Relaxed structures: P63/mmc MoS2(0001) on Fdd2 PdF4(100)

3 cells of MoS2(0001) on 1 of PdF4(100), with [1-100] along [01-1]; the film is strained by +1.6% and −0.9% in the plane and +0.4% along its normal. The learned potential PET-MAD placed the film on the substrate, for up to three pairs of terminations. DFT then relaxed up to 6 Å on each side of the interface, with the rest of the substrate held and the rest of the film rigid, and the same atoms of each slab alone.

The interface (40 F, 12 Mo, 10 Pd and 24 S atoms), relaxed in r2SCAN+rVV10:
86
Lattice="5.4834 0 0 2.6379 4.8072 0 0 0 60.48" pbc="T T F"
F 3.426 1.442 6.772
F 4.721 3.71 7.114
Pd 4.273 2.283 8.18
F 2.721 3.004 8.852
F 4.053 0.612 9.277
F 1.327 0.597 9.436
F 5.388 3.046 9.63
Pd 2.699 0.015 10.53
F 2.749 1.612 11.457
F 6.821 4.039 11.637
F 5.502 1.573 11.789
F 4.069 4.036 11.778
Pd 5.441 0.071 12.851
F 4.078 0.738 13.912
F 2.622 3.173 13.911
F 1.303 0.769 14.065
F 5.397 3.142 14.064
Pd 6.76 2.475 15.126
F 2.759 1.631 16.186
F 6.831 3.991 16.187
F 5.501 1.631 16.34
F 4.09 3.991 16.339
Pd 4.018 2.475 17.401
F 4.045 0.769 18.461
F 2.655 3.142 18.462
F 1.336 0.738 18.614
F 5.364 3.173 18.615
Pd 2.699 0.071 19.675
F 2.771 1.587 20.737
F 6.82 4.035 20.736
F 5.512 1.587 20.889
F 4.078 4.035 20.89
Pd 5.441 0.071 21.95
F 4.078 0.738 23.012
F 2.622 3.173 23.011
F 1.303 0.769 23.165
F 5.397 3.142 23.164
Pd 6.768 2.48 24.22
F 2.838 1.675 25.176
F 6.874 4.006 25.243
F 5.564 1.723 25.579
F 4.07 4.072 25.925
Pd 3.971 2.358 26.621
F 3.781 0.476 27.235
F 2.26 2.69 27.547
F 5.036 2.917 28.183
Pd 6.705 3.967 28.677
F 0.123 0.038 29.239
F 3.012 0.222 29.798
F 6.908 2.68 30.022
S 4.662 2.829 32.147
S 1.957 1.22 32.169
S 7.376 4.437 32.175
Mo 5.609 1.236 33.711
Mo 2.833 2.834 33.707
Mo 5.542 4.433 33.708
S 1.959 1.224 35.249
S 4.663 2.829 35.248
S 7.373 4.431 35.251
S 3.804 1.192 38.309
S 6.511 2.795 38.309
S 3.735 4.397 38.309
Mo 5.635 1.186 39.862
Mo 2.859 2.788 39.862
Mo 5.566 4.391 39.862
S 3.804 1.191 41.416
S 6.511 2.794 41.416
S 3.735 4.396 41.416
S 5.635 1.183 44.534
S 2.859 2.785 44.534
S 5.566 4.387 44.534
Mo 3.804 1.19 46.087
Mo 6.511 2.792 46.087
Mo 3.735 4.394 46.087
S 5.634 1.184 47.64
S 2.858 2.787 47.64
S 5.565 4.389 47.64
S 3.811 1.177 50.692
S 6.518 2.779 50.692
S 3.742 4.382 50.692
Mo 5.64 1.171 52.245
Mo 2.864 2.773 52.245
Mo 5.571 4.375 52.245
S 3.81 1.177 53.797
S 6.517 2.779 53.797
S 3.741 4.381 53.797

The strained slab of P63/mmc MoS2(0001) alone (12 Mo and 24 S atoms), relaxed in r2SCAN+rVV10:
36
Lattice="5.4834 0 0 2.6379 4.8072 0 0 0 35.84" pbc="T T F"
S 1.941 1.218 7.109
S 4.647 2.821 7.109
S 7.354 4.423 7.109
Mo 5.592 1.223 8.661
Mo 2.815 2.825 8.661
Mo 5.522 4.428 8.661
S 1.941 1.218 10.212
S 4.647 2.82 10.212
S 7.355 4.423 10.212
S 3.786 1.206 13.243
S 6.493 2.809 13.243
S 3.717 4.411 13.243
Mo 5.617 1.2 14.796
Mo 2.84 2.803 14.796
Mo 5.547 4.405 14.796
S 3.785 1.206 16.35
S 6.493 2.808 16.35
S 3.716 4.41 16.35
S 5.617 1.197 19.468
S 2.841 2.799 19.468
S 5.548 4.402 19.468
Mo 3.786 1.204 21.021
Mo 6.493 2.806 21.021
Mo 3.716 4.409 21.021
S 5.616 1.198 22.574
S 2.84 2.801 22.574
S 5.547 4.403 22.574
S 3.792 1.191 25.626
S 6.5 2.794 25.626
S 3.723 4.396 25.626
Mo 5.622 1.185 27.179
Mo 2.846 2.787 27.179
Mo 5.553 4.39 27.179
S 3.792 1.191 28.732
S 6.499 2.793 28.732
S 3.723 4.396 28.732
